Relaxed surfaces of SnSLi (C2/m)

Miller indices refer to the conventional cell with roughly a = 18.5 Å, b = 4.5 Å, c = 7.3 Å, beta = 97.0°. A slab's termination, or an adsorbate's site, needn't be the most stable one. Unless it was free, the lattice is the bulk crystal's, which may come from another functional.

A (100) slab (8 Li, 8 S and 8 Sn atoms), relaxed in r2SCAN:
24
Lattice="4.5336 0 0 0 7.1639 0 0 0 31.3448" pbc="T T F"
Li 0 0.091 7.21
S 2.267 6.194 7.612
Li 2.267 3.712 7.717
S 0 2.584 7.772
Sn 2.267 7.079 9.875
Sn 0 1.569 9.975
Sn 2.267 5.159 11.94
Sn 0 3.514 12
S 2.267 6.239 14.113
S 0 2.646 14.25
Li 2.267 1.525 14.513
Li 0 5.242 14.761
Li 2.267 6.056 16.584
Li 0 2.609 16.832
S 2.267 1.488 17.095
S 0 5.059 17.232
Sn 2.267 0.62 19.345
Sn 0 6.139 19.404
Sn 2.267 2.565 21.37
Sn 0 4.218 21.47
Li 0 0.421 23.628
S 2.267 1.55 23.573
S 0 5.104 23.733
Li 2.267 4.043 24.135

A (001) slab (16 Li, 16 S and 16 Sn atoms), relaxed in r2SCAN with the first 22 atoms held:
48
Lattice="9.0673 0 0 2.2668 9.505 0 0 0 26.8914" pbc="T T F"
Li 2.267 6.99 10.9
Li 6.8 6.99 10.9
S 2.267 4.382 11.137
S 6.8 4.382 11.137
S 4.534 7.406 11.97
S 9.067 7.406 11.97
Li 4.534 4.798 12.206
Li 9.067 4.798 12.206
Sn 2.267 0.228 12.628
Sn 6.8 0.228 12.628
Sn 4.534 0.407 14.263
Sn 9.067 0.407 14.263
Li 4.534 7.145 14.612
Li 9.067 7.145 14.612
S 4.534 4.69 14.681
S 9.067 4.69 14.681
S 2.267 7.86 15.549
S 6.8 7.86 15.549
Li 2.267 5.405 15.618
Li 6.8 5.405 15.618
Sn 4.534 2.638 15.966
Sn 9.067 2.638 15.966
Sn 6.36 8.909 6.818
S 4.543 3.959 7.619
S 9.175 4.088 7.624
Sn 3.505 9.201 7.684
Li 6.839 4.683 7.889
Li 2.347 4.597 8.34
S 6.769 7.093 8.49
S 2.448 7.189 8.506
Sn 4.461 1.755 8.648
Li 9.091 6.408 8.614
Sn 8.992 1.984 8.809
Li 4.637 6.007 8.997
Sn 2.293 2.051 10.448
Sn 6.661 2.061 10.419
Sn 6.813 2.749 17.741
Sn 2.288 2.833 17.683
Li 2.101 7.774 17.893
Li 6.737 8.159 17.924
S 2.157 5.221 18.201
S 6.713 5.202 18.152
Li 4.441 5.904 18.612
Li 8.932 5.951 18.707
S 4.358 8.431 18.823
S 9.006 8.376 18.778
Sn 0.971 0.941 19.372
Sn 7.076 0.885 20.127
